Relaxed point defects in GdYO2 (P63/mmc)

Each is one defect in a periodic cell, named by the atoms that it adds and removes. Nearby atoms may have rearranged, and its site needn't be the most stable one. Unless it was free, the lattice is the bulk crystal's, which may come from another functional.

One interstitial O atom (Gd16O33Y16), relaxed in r2SCAN with the lattice free:
65
Lattice="-7.2033 -6.2443 0 -14.4065 0 0 -7.2033 -12.4886 -13.0815" pbc="T T T"
Y -12.618 -15.61 -12.831
O -25.112 -16.707 -12.085
O -14.531 -16.707 -12.085
O -21.622 -16.641 -12.059
O -18.021 -16.641 -12.059
O -19.821 -13.519 -12.064
O -16.215 -13.531 -12.075
O -9.021 -13.531 -12.075
O -12.618 -13.401 -12.08
O -12.618 -15.619 -10.337
Gd -23.415 -13.535 -9.843
Gd -19.821 -13.539 -9.834
Gd -16.228 -13.535 -9.843
Gd -12.618 -13.494 -9.837
Gd -17.976 -10.419 -9.834
Gd -14.408 -10.378 -9.832
Gd -10.828 -10.378 -9.832
Gd -7.26 -10.419 -9.834
O -21.606 -10.382 -7.593
O -18.037 -10.382 -7.593
O -14.406 -10.388 -7.597
O -10.83 -10.388 -7.597
O -16.217 -7.284 -7.608
O -12.618 -7.3 -7.595
O -9.019 -7.284 -7.608
O -5.415 -7.296 -7.597
Y -21.621 -12.486 -6.567
Y -18.022 -12.486 -6.567
Y -14.418 -12.479 -6.567
Y -10.818 -12.479 -6.567
Y -16.217 -9.354 -6.558
Y -9.019 -9.354 -6.558
Y -19.821 -9.359 -6.517
Y -12.618 -9.359 -6.517
O -12.618 -11.453 -5.509
O -23.422 -11.44 -5.545
O -19.821 -11.45 -5.533
O -16.22 -11.44 -5.545
O -18.012 -8.308 -5.524
O -14.429 -8.313 -5.505
O -10.807 -8.313 -5.505
O -7.225 -8.308 -5.524
Gd -21.625 -8.312 -3.291
Gd -18.018 -8.312 -3.291
Gd -14.399 -8.329 -3.254
Gd -10.838 -8.329 -3.254
Gd -16.213 -5.2 -3.307
Gd -12.618 -5.189 -3.299
Gd -9.023 -5.2 -3.307
Gd -5.415 -5.176 -3.256
O -16.2 -5.204 -1.091
O -12.618 -5.159 -1.08
O -9.036 -5.204 -1.091
O -14.406 -2.085 -1.07
O -10.83 -2.085 -1.07
O -5.415 -5.149 -1.014
O -7.171 -2.102 -1.017
O -3.659 -2.102 -1.017
Y -18.013 -6.235 -0.045
Y -14.412 -6.235 -0.046
Y -10.824 -6.235 -0.046
Y -7.223 -6.235 -0.045
Y -16.22 -3.124 -0.049
Y -12.618 -3.112 -0.017
Y -9.017 -3.124 -0.049
